Relaxed structures: amorphous SiO2/HfO2 with an oxide layer of 50% Ba and 50% Cs

Each slab has the added oxide between SiO2 below and HfO2 above. Learned potentials melted, quenched and relaxed it. DFT then relaxed only its middle, for up to 12 steps.

A slab (Ba4Cs4Hf24O102Si24), relaxed in r2SCAN:
158
Lattice="10.5 0 0 0 10.5 0 0 0 30" pbc="T T F"
O 3.533 9.895 5.123
O 1.272 0.677 5.212
O 3.287 2.171 5.178
O 3.229 7.18 5.472
O 9.991 2.781 5.566
Si 2.821 0.724 5.726
O 2.45 4.68 5.689
O 9.232 0.253 5.915
O 5.011 3.895 5.866
Si 0.002 1.269 5.973
O 7.404 2.807 6.022
Si 3.462 3.5 6.085
Si 3.416 8.642 6.153
Si 2.376 6.126 6.383
Si 8.826 3.444 6.493
O 0.836 6.633 6.545
O 8.62 5.064 6.592
Si 6.089 3.212 6.87
O 1.993 8.897 6.949
O 7.237 9.408 7.04
O 4.726 8.61 7.086
Si 8.752 9.887 7.214
O 3.221 0.674 7.332
O 6.768 6.92 7.286
O 9.786 8.64 7.387
O 0.48 1.343 7.532
Si 0.744 7.982 7.476
O 5.498 1.942 7.692
O 3.233 3.182 7.685
Si 7.53 5.58 7.708
Si 6.188 8.374 7.704
O 6.457 4.384 7.921
O 3.021 6.167 7.898
O 9.069 2.975 8.035
Si 3.953 1.817 8.234
O 8.807 0.345 8.533
Si 9.789 1.639 8.592
O 1.099 7.622 9.004
O 8.276 5.766 9.169
Si 2.43 6.734 9.319
O 6.008 8.594 9.299
O 3.918 1.521 9.772
O 3.595 7.629 9.935
O 10.464 1.703 10.028
O 1.9 5.646 10.342
Si 4.873 8.432 10.467
Si 8.027 5.291 10.709
O 6.402 5.015 10.926
O 1.997 3.187 10.988
O 4.362 9.831 11.051
Si 3.668 0.791 11.209
Si 1.017 1.927 11.244
O 9.06 4.152 11.199
O 2.034 0.665 11.393
Si 2.031 4.677 11.619
O 5.557 7.595 11.651
O 7.962 6.503 11.875
Si 6.313 6.228 12.063
O 4.454 1.605 12.319
O 3.375 5.077 12.371
Cs 7.438 1.128 12.494
O 0.016 2.284 12.467
O 0.697 4.812 12.563
Si 9.857 3.812 12.651
O 5.694 5.77 13.457
Cs 10.376 7.503 13.53
Si 4.213 5.05 13.809
O 8.97 3.891 13.923
Si 4.396 1.876 14.004
O 4.615 3.528 14.103
O 3.013 1.35 14.545
O 5.748 1.286 14.645
O 3.453 5.81 14.937
Cs 1.168 3.305 16.018
Ba 7.394 3.42 16.293
O 10.234 7.247 16.367
Ba 4.32 0.248 16.832
Cs 5.702 7.195 16.829
Ba 2.089 6.703 16.881
Ba 0.11 10.408 17.276
O 8.582 1.723 17.434
O 8.213 5.725 17.376
Si 9.089 7.108 17.507
O 8.273 8.523 17.523
O 2.754 8.837 17.532
O 2.514 1.673 17.588
O 6.826 3.559 19.031
O 9.53 7 19.12
O 6.791 0.024 19.195
O 1.542 3.74 19.311
O 4.136 6.872 19.313
O 4.049 0.073 19.382
Hf 8.114 1.8 19.436
O 4.047 3.618 19.385
O 9.316 3.592 19.394
O 1.644 6.957 19.402
O 6.927 7.07 19.423
O 1.51 10.497 19.388
O 9.354 10.491 19.418
Hf 2.706 1.883 19.543
Hf 7.996 5.218 19.603
Hf 2.75 8.829 19.634
Hf 7.942 8.893 19.661
Hf 2.787 5.269 19.953
Hf 5.453 3.485 20.831
Hf 0.185 0.066 20.946
Hf 5.429 0.104 20.853
O 6.596 1.818 20.944
Hf 0.154 3.569 20.889
Hf 0.193 7.049 20.919
Hf 5.459 7.048 20.878
O 1.283 1.849 21.04
O 6.556 5.21 21.037
O 1.29 8.768 21.133
O 6.524 8.857 21.123
O 4.057 1.813 21.301
O 9.283 1.792 21.279
O 1.314 5.305 21.322
O 9.26 5.39 21.264
O 4.03 8.74 21.27
O 9.251 8.698 21.286
O 4.091 5.296 21.416
O 5.178 0.046 22.998
O 10.429 0.036 23.013
O 5.179 3.543 22.999
O 10.431 3.537 23.015
O 5.18 7.045 22.995
O 10.431 7.04 23.016
O 2.651 0.04 23.194
O 7.903 0.049 23.205
O 2.653 3.543 23.197
O 7.905 3.546 23.204
O 2.65 7.043 23.192
O 7.907 7.048 23.204
Hf 3.77 1.792 23.48
Hf 9.021 1.796 23.5
Hf 3.769 5.295 23.48
Hf 9.022 5.295 23.5
Hf 3.769 8.793 23.477
Hf 9.021 8.798 23.498
Hf 1.189 0.038 24.593
Hf 6.43 0.048 24.587
Hf 1.19 3.539 24.594
Hf 6.431 3.547 24.587
Hf 1.189 7.04 24.594
Hf 6.431 7.047 24.584
O 2.34 1.789 25.012
O 5.14 1.799 24.955
O 7.581 1.799 25.022
O 10.399 1.789 24.968
O 2.337 5.294 25.012
O 5.138 5.3 24.954
O 7.579 5.297 25.017
O 10.394 5.288 24.973
O 2.338 8.787 25.012
O 5.139 8.797 24.951
O 7.578 8.799 25.018
O 10.394 8.796 24.971

A slab (Ba4Cs4Hf24O102Si24), relaxed in r2SCAN:
158
Lattice="10.5 0 0 0 10.5 0 0 0 30" pbc="T T F"
O 2.559 4.74 5.181
O 4.433 6.752 5.194
O 5.259 4.156 5.25
O 10.474 4.151 5.518
Si 4.066 5.213 5.628
O 2.59 8.597 5.627
O 5.955 1.586 5.735
O 5.133 9.379 5.69
O 7.864 3.404 5.928
O 10.284 9.016 5.905
Si 4.122 8.143 6.033
Si 6.244 3.152 6.115
Si 1.242 4.993 6.132
O 0.971 6.608 6.164
O 7.634 10.082 6.191
Si 6.064 0.06 6.349
Si 1.165 8.214 6.335
Si 9.262 3.897 6.592
Si 8.955 9.348 6.831
O 3.843 5.244 7.227
O 9.126 5.378 7.234
O 8.441 7.936 7.405
O 4.256 7.725 7.632
O 5.896 3.523 7.661
O 1.379 4.453 7.684
O 5.434 0.229 7.848
O 9.848 2.943 7.807
O 1.408 8.662 7.868
O 6.817 6.023 8.008
O 9.446 10.3 8.045
Si 8.358 6.497 8.084
Si 3.867 6.323 8.421
Si 6.134 4.733 8.722
Si 0.545 3.571 8.781
O 2.449 6.546 9.154
Si 5.845 0.736 9.333
O 7.449 0.875 9.383
O 4.842 5.47 9.443
Si 1.644 7.975 9.358
Si 8.818 0.008 9.503
O 1.523 2.546 9.553
O 8.657 6.699 9.615
O 5.169 2.118 9.926
O 7.335 4.406 9.871
O 10.197 4.418 9.886
O 8.62 9.094 10.23
O 9.812 1.023 10.286
O 0.354 7.698 10.304
O 2.707 8.775 10.259
O 5.446 10.049 10.36
Si 8.782 4.615 10.737
Si 9.293 7.623 10.88
Si 1.925 2.048 11.058
O 2.436 0.551 11.19
Si 4.775 2.574 11.47
O 3.183 2.967 11.518
Si 9.632 1.822 11.672
O 8.771 3.198 11.655
O 9.08 5.955 11.703
Si 2.567 9.504 11.725
Cs 5.936 6.85 11.788
Si 5.372 10.227 11.969
O 0.657 2.266 12.078
O 5.531 3.822 12.098
O 5.144 1.268 12.368
O 8.997 8.336 12.45
O 4.096 9.355 12.433
Cs 2.002 5.886 12.496
O 6.746 9.696 12.627
O 8.948 0.729 12.694
O 1.518 8.948 12.72
Si 8.337 9.716 13.082
Si 5.68 4.257 13.749
O 7.226 4.722 13.874
O 4.55 5.36 14.051
O 5.495 2.953 14.704
O 8.284 9.694 14.676
Ba 8.55 6.694 14.816
Ba 7.878 2.274 14.864
Cs 2 10.008 15.364
O 10.265 8.437 16.049
Cs 5.422 9.094 15.998
Ba 4.308 4.287 16.573
O 6.893 6.636 16.55
O 10.434 0.856 16.729
Hf 9.086 9.854 16.722
O 7.423 0.774 16.783
Ba 0.326 6.737 17.937
O 8.469 8.413 18.104
O 2.176 2.551 18.442
O 5.358 2.557 18.409
O 2.477 5.217 18.398
O 8.714 5.356 18.43
Hf 7.143 6.703 18.491
O 2.422 7.963 18.457
O 5.351 0.028 18.618
O 2.158 0.059 18.555
O 5.438 5.318 18.621
O 5.356 7.861 18.56
O 9.027 0.314 18.749
Hf 0.478 1.241 18.69
Hf 7.023 1.203 18.719
Hf 3.748 1.377 19.089
Hf 3.792 6.703 19.146
O 10.475 2.982 19.545
O 7.463 2.897 19.772
Hf 2.002 4.048 19.977
O 0.162 8.241 19.983
Hf 5.598 3.963 20.099
Hf 9.013 4.298 20.095
Hf 1.991 9.175 20.09
Hf 8.931 9.227 20.093
Hf 5.509 9.153 20.174
O 7.27 8.044 20.274
O 3.778 2.858 20.42
O 7.151 0.117 20.515
O 0.406 0.226 20.522
O 0.331 5.28 20.536
O 3.747 0.09 20.623
O 3.731 5.32 20.631
O 7.187 5.323 20.587
O 3.76 8.063 20.62
O 2.005 4.193 22.23
O 5.506 4.194 22.23
O 9.008 4.193 22.229
O 2.007 9.442 22.232
O 5.505 9.443 22.231
O 9.008 9.443 22.232
O 2.006 1.468 22.424
O 5.506 1.469 22.426
O 9.004 1.469 22.423
O 2.006 6.72 22.422
O 5.506 6.72 22.425
O 9.006 6.719 22.423
Hf 0.254 0.353 22.713
Hf 3.756 0.353 22.714
Hf 7.255 0.354 22.715
Hf 0.255 5.604 22.712
Hf 3.755 5.605 22.712
Hf 7.255 5.605 22.713
Hf 2.006 2.939 23.813
Hf 5.506 2.94 23.813
Hf 9.006 2.94 23.813
Hf 2.006 8.189 23.814
Hf 5.507 8.19 23.815
Hf 9.007 8.189 23.815
O 0.255 1.792 24.236
O 3.756 1.793 24.239
O 7.255 1.792 24.242
O 0.255 4.234 24.186
O 3.755 4.234 24.186
O 7.258 4.233 24.186
O 0.256 7.041 24.238
O 3.755 7.042 24.238
O 7.256 7.041 24.24
O 0.257 9.484 24.189
O 3.756 9.483 24.19
O 7.256 9.482 24.189

A slab (Ba4Cs4Hf24O102Si24), relaxed in r2SCAN:
158
Lattice="10.5 0 0 0 10.5 0 0 0 30" pbc="T T F"
O 8.712 0.802 5.226
O 0.924 1.578 5.341
O 3.571 0.845 5.393
O 3.072 6.178 5.382
O 9.361 3.34 5.468
O 2.744 3.464 5.482
O 6.132 10.405 5.624
O 8.337 8.736 5.668
Si 9.87 1.815 5.806
O 0.664 5.128 5.789
Si 2.43 1.911 5.91
O 8.807 6.131 5.878
O 4.128 8.732 5.852
Si 2.249 4.91 6.03
Si 7.721 10.218 5.97
Si 9.651 4.77 6.212
Si 4.583 10.281 6.151
Si 3.612 7.319 6.438
Si 8.448 7.494 6.708
O 4.711 6.505 7.316
O 9.931 1.533 7.409
O 7.008 7.413 7.402
O 2.352 7.602 7.448
O 2.51 1.845 7.537
O 7.852 10.403 7.582
O 2.392 4.998 7.655
O 4.439 0.126 7.754
O 9.295 4.494 7.784
O 9.434 7.773 7.986
O 7.606 2.42 8.078
O 6.715 4.896 8.166
Si 6.062 6.389 8.177
Si 8.604 1.15 8.263
Si 7.96 3.932 8.537
Si 2.115 6.365 8.487
Si 3.667 1.329 8.556
O 4.771 2.489 8.932
O 0.676 6.339 9.129
Si 9.871 7.186 9.414
O 5.801 6.993 9.642
O 3.132 6.549 9.747
O 8.85 0.636 9.758
O 3.062 0.801 9.969
O 2.438 3.617 10.082
O 8.264 3.871 10.136
O 8.731 6.307 10.113
Si 4.068 3.345 10.214
O 4.873 4.731 10.234
Si 4.551 6.295 10.437
O 0.083 2.323 10.515
O 10.044 8.374 10.497
O 2.055 9.008 10.459
O 4.809 9.457 10.589
Ba 7.126 9.195 10.677
Si 3.349 9.939 10.892
Si 1.113 3.429 11.045
Si 8.991 4.992 11.123
Si 9.599 1.192 11.153
O 0.148 4.735 11.19
Si 0.711 9.11 11.35
O 0.19 0.085 11.598
O 4.255 2.742 11.718
O 4.774 6.784 11.937
O 8.489 1.336 12.245
O 1.712 2.982 12.504
O 3.108 9.987 12.538
O 8.439 5.209 12.565
O 0.938 8.51 12.847
Si 3.275 3.239 12.966
O 3.273 4.904 12.973
Si 4.096 6.273 13.332
Cs 6.814 3.17 13.639
Si 2.361 8.949 13.598
O 3.05 7.456 13.717
O 3.761 2.64 14.327
Cs 0.501 5.309 14.407
O 5.088 6.071 14.529
O 2.332 9.518 15.069
Cs 7.639 7.3 15.405
Cs 8.89 0.692 16.036
Ba 3.869 0.806 16.302
Ba 4.198 4.255 16.393
Ba 3.94 7.7 16.476
O 6.06 2.397 16.866
O 5.936 9.365 16.893
O 1.973 5.844 16.96
O 2.065 2.599 17.094
O 6.156 5.81 17.057
O 7.615 0.576 18.62
O 2.401 0.419 18.744
O 10.365 0.588 18.704
Hf 1.234 2.245 18.75
Hf 1.214 6.086 18.69
O 7.601 7.715 18.678
O 10.374 7.739 18.722
O 5.016 0.651 18.794
Hf 6.316 2.214 18.756
O 0.233 4.165 18.787
O 5.021 7.653 18.849
O 2.403 7.887 18.755
Hf 6.377 9.395 18.817
O 5.324 4.116 18.921
Hf 6.336 6.072 18.93
Hf 1.163 9.408 19.292
O 8.043 2.7 19.85
O 2.746 5.665 19.958
O 8.038 5.65 20.018
O 2.717 2.583 20.082
Hf 8.97 0.688 20.214
Hf 8.986 7.643 20.225
Hf 3.76 0.625 20.345
Hf 9.398 4.16 20.345
Hf 4.01 4.121 20.408
Hf 3.734 7.674 20.358
O 7.925 9.425 20.459
O 5.099 9.4 20.712
O 5.166 2.31 20.806
O 10.419 2.329 20.788
O 5.142 5.95 20.816
O 10.458 5.983 20.778
O 2.569 9.4 20.766
O 10.37 9.419 20.805
O 9.239 0.646 22.446
O 3.986 0.651 22.448
O 3.987 4.139 22.439
O 9.241 4.157 22.438
O 3.992 7.628 22.444
O 9.244 7.656 22.437
O 6.511 0.649 22.642
O 6.516 4.148 22.626
O 1.264 4.15 22.64
O 6.517 7.644 22.628
O 1.271 7.651 22.637
O 1.265 0.647 22.652
Hf 0.152 2.4 22.931
Hf 5.395 2.399 22.928
Hf 0.152 5.903 22.924
Hf 5.396 5.894 22.922
Hf 0.152 9.398 22.935
Hf 5.403 9.394 22.926
Hf 2.736 0.646 24.036
Hf 7.983 0.65 24.026
Hf 2.736 4.146 24.027
Hf 7.98 4.152 24.018
Hf 2.735 7.642 24.029
Hf 7.985 7.648 24.019
O 4.026 2.399 24.404
O 9.272 2.406 24.392
O 4.025 5.886 24.398
O 6.831 5.899 24.448
O 9.272 5.907 24.389
O 4.027 9.39 24.392
O 6.836 9.396 24.45
O 9.275 9.399 24.402
O 1.585 2.401 24.461
O 6.833 2.405 24.451
O 1.582 5.9 24.456
O 1.587 9.392 24.466

A slab (Ba4Cs4Hf24O102Si24), relaxed in r2SCAN:
158
Lattice="10.5 0 0 0 10.5 0 0 0 30" pbc="T T F"
O 4.519 5.859 5.128
O 4.384 8.617 5.229
O 6.736 7.377 5.267
O 4.951 3.143 5.462
O 8.844 5.83 5.605
O 5.227 0.574 5.664
Si 5.155 7.275 5.651
O 8.979 3.137 5.804
O 2.621 10.382 5.916
O 0.638 4.596 6.061
Si 4.517 4.554 6.119
Si 4.161 9.939 6.136
Si 8.043 7.101 6.201
O 8.569 0.456 6.31
Si 9.541 4.578 6.32
O 9.036 8.365 6.263
O 1.422 2.11 6.371
Si 5.426 1.963 6.479
Si 8.461 1.982 6.826
O 3.075 4.313 6.812
Si 1.624 3.633 6.926
Si 1.598 0.597 6.952
O 6.899 2.22 7.045
Si 9.264 9.726 7.1
O 0.322 10.137 7.145
O 5.689 4.797 7.226
O 5.017 7.252 7.277
O 7.51 6.721 7.699
O 4.508 1.939 7.833
O 4.37 9.854 7.775
O 9.303 4.631 7.954
Si 6.006 6.187 7.998
O 9.339 2.092 8.207
O 2.257 0.732 8.431
O 1.1 3.578 8.479
Si 3.866 0.668 8.617
O 8.564 9.489 8.567
Si 10.008 3.449 8.839
O 5.928 5.992 9.58
O 9.808 7.858 10.098
Si 8.618 8.992 10.117
O 4.262 0.676 10.164
O 9.687 3.418 10.396
O 7.215 8.191 10.476
Si 6.572 6.771 10.847
O 0.321 5.496 11.088
O 8.858 10.237 11.078
Si 0.143 7.071 11.248
O 1.531 7.927 11.357
Ba 0.743 0.51 11.557
O 7.655 5.809 11.607
Si 4.278 0.526 11.817
O 5.303 6.952 11.831
Ba 7.551 2.152 11.851
O 1.565 3.487 11.867
Si 10.462 3.858 11.861
O 3.465 9.609 12.072
O 3.906 4.599 12.174
O 3.41 1.834 12.356
O 5.707 0.534 12.468
O 9.971 2.36 12.556
O 9.691 7.271 12.614
Si 2.411 8.457 12.641
Si 2.911 3.378 12.765
Si 4.359 6.035 12.777
Si 8.707 6.008 12.857
O 9.574 4.669 13.06
O 3.155 7.071 13.195
O 1.467 9.196 13.654
O 5.205 5.758 14.122
O 7.832 6.264 14.209
O 2.721 3.592 14.327
O 6.942 3.7 14.363
Cs 6.126 8.949 14.493
Si 6.624 5.202 14.729
Cs 9.558 2.458 15.472
Ba 2.117 5.741 15.715
Cs 2.349 10.041 16.103
Cs 5.045 2.359 16.264
O 6.528 5.636 16.293
O 3.987 7.494 16.268
Ba 8.889 6.957 17.057
O 0.202 4.587 17.179
O 0.288 8.494 17.421
O 7.41 9.367 17.422
Hf 5.057 6.486 17.467
O 3.821 4.94 17.696
O 9.444 0.224 18.761
Si 8.055 9.803 18.795
O 4.921 0.434 18.869
O 1.956 2.688 19.036
Hf 0.201 3.958 18.983
O 6.453 5.787 18.974
O 5.068 7.877 18.994
O 8.914 2.855 19.12
O 2.05 10.473 19.098
O 2.229 7.982 19.241
Hf 0.44 9.139 19.22
O 5.525 3.165 19.336
O 8.842 8.399 19.38
Hf 3.508 3.986 19.476
O 9.229 5.404 19.49
Hf 3.784 9.422 19.561
Hf 7.373 4.129 19.776
O 1.646 5.111 19.813
O 7.343 0.192 20.043
Hf 5.453 1.419 20.522
Hf 9.126 1.378 20.605
Hf 1.941 1.328 20.689
O 3.982 5.526 20.665
Hf 2.235 6.74 20.749
Hf 5.643 6.764 20.681
Hf 8.818 6.886 20.782
O 0.251 0.144 20.931
O 0.282 7.66 21.019
O 3.767 0.203 21.103
O 0.24 2.721 21.09
O 3.687 2.702 21.109
O 7.3 2.57 21.178
O 3.878 8.02 21.218
O 7.173 8.005 21.221
O 7.28 5.415 21.27
O 2.025 1.537 22.845
O 5.517 1.534 22.847
O 9.012 1.534 22.847
O 2.021 6.793 22.82
O 5.514 6.788 22.825
O 9.013 6.789 22.821
O 2.021 4.063 23.03
O 5.517 4.061 23.041
O 9.017 4.06 23.036
O 2.024 9.32 23.019
O 5.526 9.318 23.022
O 9.021 9.318 23.02
Hf 0.27 2.948 23.328
Hf 3.768 2.945 23.333
Hf 7.266 2.947 23.334
Hf 0.272 8.203 23.299
Hf 3.773 8.2 23.3
Hf 7.272 8.2 23.303
Hf 2.024 0.279 24.423
Hf 5.524 0.279 24.426
Hf 9.022 0.279 24.424
Hf 2.021 5.541 24.409
Hf 5.517 5.541 24.416
Hf 9.019 5.541 24.412
O 0.271 1.574 24.798
O 3.771 1.573 24.807
O 7.266 1.575 24.808
O 0.271 4.393 24.846
O 0.268 6.833 24.771
O 3.766 6.833 24.778
O 7.266 6.833 24.779
O 0.273 9.631 24.837
O 3.775 9.629 24.837
O 7.276 9.63 24.842
O 3.765 4.391 24.853
O 7.269 4.394 24.851

A slab (Ba4Cs4Hf24O102Si24), relaxed in r2SCAN:
158
Lattice="10.5 0 0 0 10.5 0 0 0 30" pbc="T T F"
O 7.79 6.24 5.185
O 4.939 6.402 5.237
O 10.41 6.859 5.175
O 6.233 4.165 5.41
O 9.533 4.225 5.516
O 0.733 9.463 5.546
O 2.525 7.428 5.56
O 2.498 0.951 5.725
Si 6.339 5.727 5.74
O 10.414 1.648 5.832
O 7.831 2.153 5.807
Si 9.263 5.832 5.768
Si 0.988 7.881 5.896
O 5.089 1.95 5.969
Si 1.001 0.464 6.173
Si 9.294 2.764 6.241
Si 6.422 2.822 6.278
Si 3.802 6.824 6.352
Si 3.625 1.691 6.637
O 2.949 3.075 7.123
O 6.349 5.993 7.347
O 4.55 7.909 7.317
O 3.467 5.588 7.385
O 9.305 6.053 7.392
O 0.857 7.606 7.498
O 1.061 4.887 7.735
O 0.977 0.293 7.779
O 7.126 8.416 7.822
O 3.947 0.714 7.87
O 9.174 3.035 7.865
O 6.599 3.22 7.865
Si 2.572 4.368 7.998
Si 0.24 6.236 8.128
Si 5.906 7.375 8.052
O 9.079 9.995 8.51
O 6.504 0.295 8.615
Si 7.905 3.385 8.842
Si 7.565 9.588 8.841
Si 0.063 10.382 9.01
Si 4.99 0.72 9.133
O 2.607 3.965 9.576
O 8.101 4.795 9.629
O 5.625 7.207 9.627
O 0.329 6.425 9.694
O 4.927 2.186 9.848
O 0.779 9.227 9.884
O 10.47 1.179 9.96
O 7.91 2.287 10.05
O 4.521 10.148 10.241
O 7.429 8.97 10.367
Si 6.409 7.8 10.916
O 6.039 4.427 11.038
Si 5.241 3.049 11.193
Si 2.278 3.776 11.153
Si 7.778 5.121 11.23
Si 0.312 6.217 11.28
Si 1.237 9.037 11.422
Si 0.174 1.338 11.534
O 2.808 8.792 11.634
Si 7.863 2.385 11.664
O 1.222 2.6 11.657
O 1.588 5.186 11.675
O 9.396 5.67 11.688
O 7.145 6.587 11.669
O 3.742 3.458 11.845
Si 4.229 9.632 11.769
O 0.565 7.671 11.988
O 5.347 8.401 11.989
O 6.298 2.03 12.061
O 9.182 1.553 12.221
O 0.765 10.444 12.174
O 8.079 3.854 12.278
O 4.204 0.1 12.984
Ba 4.005 6.262 13.787
Cs 10.417 4.096 14.141
Cs 6.373 0.672 14.699
O 1.926 6.296 14.99
Cs 2.089 10.399 15.13
O 5.058 6.607 15.981
O 1.908 2.737 16.231
O 8.748 2.78 16.314
Cs 8.169 7.213 16.251
O 5.41 2.758 16.534
Hf 1.346 6.402 16.797
O 0.466 8.207 16.889
O 0.063 4.954 16.984
O 0.194 0.812 17.386
Hf 3.518 2.703 17.432
Hf 0.072 2.868 17.382
Hf 7.179 3.217 17.495
O 6.855 5.115 17.681
Hf 5.017 6.074 17.812
O 2.893 5.957 17.977
O 3.621 1.024 18.274
Hf 0.171 9.593 18.304
O 1.742 3.181 18.786
O 4.344 4.177 18.772
O 9.035 3.061 18.885
O 5.358 7.742 18.859
O 8.924 8.799 18.922
O 6.315 2.393 19.157
O 1.788 9.069 19.323
Ba 5.489 10.392 19.592
Hf 2.521 4.729 19.816
O 1.028 6.078 20.014
O 10.129 0.444 20.145
O 6.167 5.542 20.375
Hf 5.569 3.665 20.5
Ba 2.052 1.123 20.582
Ba 9.004 5.621 20.628
Hf 8.945 2.124 20.694
O 3.538 6.259 20.715
O 7.649 0.522 20.82
Hf 5.326 7.266 20.848
Hf 1.949 7.711 20.781
Hf 8.819 9.443 20.795
O 3.64 3.436 21.182
O 0.015 3.234 21.323
O 7.091 8.365 21.253
O 3.772 8.708 21.301
O 7.397 3.396 21.358
O 0.11 8.48 21.374
O 1.923 1.96 22.963
O 5.421 1.959 22.963
O 8.922 1.96 22.965
O 1.92 7.21 22.965
O 5.422 7.21 22.967
O 8.922 7.21 22.967
O 1.925 4.485 23.157
O 5.422 4.485 23.16
O 8.923 4.483 23.163
O 1.923 9.735 23.159
O 5.425 9.734 23.159
O 8.922 9.734 23.164
Hf 0.174 3.371 23.448
Hf 3.673 3.371 23.448
Hf 7.171 3.371 23.448
Hf 3.673 8.622 23.448
Hf 0.173 8.62 23.451
Hf 7.172 8.621 23.453
Hf 1.924 0.707 24.546
Hf 5.423 0.706 24.547
Hf 8.923 0.706 24.548
Hf 1.924 5.955 24.547
Hf 5.422 5.956 24.549
Hf 8.924 5.955 24.549
O 0.173 1.997 24.918
O 3.672 1.999 24.92
O 7.169 1.998 24.919
O 0.173 7.245 24.921
O 3.669 7.249 24.918
O 7.172 7.248 24.924
O 0.176 4.806 24.972
O 3.674 4.808 24.976
O 7.171 4.809 24.973
O 0.173 10.058 24.974
O 3.674 10.059 24.973
O 7.172 10.058 24.978

A slab (Ba4Cs4Hf24O102Si24), relaxed in r2SCAN:
158
Lattice="10.5 0 0 0 10.5 0 0 0 30" pbc="T T F"
O 7.074 5.351 5.219
O 8.519 3.264 5.29
O 4.987 6.878 5.379
O 9.658 9.838 5.41
O 0.181 1.954 5.558
O 0.359 4.674 5.571
O 2.232 6.563 5.649
O 10.15 7.222 5.582
O 5.812 2.971 5.657
O 3.707 4.437 5.694
O 7.643 7.976 5.659
Si 7.146 3.866 5.887
Si 6.57 6.749 5.869
Si 9.993 3.36 5.981
Si 3.713 6.039 6.042
Si 9.18 8.419 6.086
Si 0.029 0.477 6.21
Si 0.732 6.16 6.15
O 3.584 1.677 6.302
Si 4.358 3.107 6.391
O 1.559 10.446 6.418
Si 2.772 0.63 7.26
O 7.267 3.893 7.512
O 6.54 6.491 7.457
O 9.819 3.483 7.593
O 3.912 6.239 7.646
O 9.779 0.637 7.654
O 9.44 8.628 7.705
O 0.684 6.24 7.78
O 3.672 9.899 7.862
O 4.418 3.445 7.961
O 2.139 1.494 8.489
Si 8.556 4.02 8.467
Si 5.299 6.483 8.469
Si 9.726 9.904 8.731
O 8.817 5.601 8.79
Si 10.468 5.616 9.08
O 5.107 7.96 9.18
Si 4.251 9.371 9.308
O 0.944 4.277 9.433
Si 1.802 2.814 9.537
Si 4.74 3.674 9.508
O 5.299 5.25 9.601
O 8.49 10.385 9.635
O 0.329 9.306 9.745
O 8.507 3.331 9.89
O 5.237 10.485 9.956
O 3.232 3.41 10.124
O 5.746 2.584 10.174
O 10.491 6.67 10.349
O 3.024 9.149 10.336
O 0.987 1.941 10.589
Si 10.434 8.197 10.891
Si 5.703 1.152 10.994
Si 8.576 10.382 11.238
O 8.993 8.76 11.538
O 7.135 0.532 11.654
Si 2.483 9.17 11.879
O 9.744 0.706 11.995
O 1.115 8.227 11.978
Si 0.812 1.338 12.074
O 4.686 1.379 12.201
O 1.874 0.125 12.333
Cs 2.181 5.287 12.313
Cs 6.129 7.58 12.481
Ba 8.643 3.235 12.718
O 3.526 8.562 12.888
O 0.851 2.497 13.129
Si 4.764 2.28 13.635
O 3.886 3.641 13.716
O 6.331 2.726 13.776
O 4.187 1.266 14.766
O 8.811 4.997 14.759
Ba 2.967 9.615 15.161
O 9.587 2.53 15.341
Ba 1.991 2.699 15.498
Ba 5.861 4.741 15.51
O 5.771 7.311 15.594
Cs 9.63 7.615 15.707
Si 9.308 3.979 15.923
Cs 7.08 1.166 16.067
O 0.896 9.799 16.728
O 0.203 4.462 16.765
Si 5.874 8.263 16.854
O 4.703 9.409 16.91
O 4.014 3.87 17.011
O 7.365 8.928 17.031
O 8.063 3.977 17.06
O 5.575 7.702 18.396
Hf 0.816 9.694 18.59
O 2.676 0.424 18.668
O 9.36 0.46 18.651
Hf 0.676 4.681 18.733
O 2.435 5.764 18.665
O 9.422 5.835 18.733
O 2.46 8.396 18.664
O 9.643 8.442 18.67
Hf 3.961 4.344 18.833
O 5.982 5.105 18.841
O 6.043 0.05 18.883
Hf 4.184 9.435 18.938
Hf 7.912 9.505 18.892
Hf 7.931 4.41 19.008
O 2.07 3.242 19.21
O 9.814 3.369 19.494
O 7.455 2.638 19.842
O 4.471 2.671 19.907
Hf 2.623 1.615 20.222
Hf 5.906 6.727 20.214
O 7.62 8.036 20.236
Hf 5.971 1.402 20.321
Hf 9.36 1.607 20.252
Hf 2.443 7.071 20.274
Hf 9.559 7.12 20.29
O 4.285 8.088 20.488
O 0.739 0.716 20.574
O 0.769 8.217 20.553
O 0.714 5.637 20.677
O 4.174 5.559 20.721
O 4.197 0.265 20.757
O 7.795 0.272 20.775
O 7.729 5.555 20.758
O 2.474 1.502 22.391
O 5.979 1.499 22.391
O 9.476 1.502 22.394
O 5.978 6.749 22.388
O 2.473 6.753 22.393
O 9.479 6.75 22.388
O 2.477 4.223 22.588
O 5.977 4.222 22.581
O 9.478 4.222 22.59
O 2.476 9.475 22.59
O 5.978 9.471 22.584
O 9.476 9.473 22.585
Hf 0.725 0.089 22.877
Hf 4.228 0.087 22.873
Hf 7.727 0.089 22.875
Hf 0.727 5.338 22.877
Hf 4.227 5.337 22.872
Hf 7.728 5.337 22.871
Hf 2.477 2.751 23.977
Hf 5.977 2.751 23.974
Hf 9.476 2.751 23.98
Hf 2.476 8.001 23.978
Hf 5.977 7.999 23.974
Hf 9.476 8 23.974
O 4.226 1.454 24.346
O 4.229 6.704 24.347
O 7.728 6.705 24.344
O 0.726 1.456 24.352
O 7.727 1.456 24.35
O 0.727 3.899 24.404
O 4.228 3.896 24.399
O 7.723 3.899 24.401
O 0.725 6.706 24.351
O 0.724 9.149 24.402
O 4.228 9.146 24.401
O 7.725 9.147 24.401
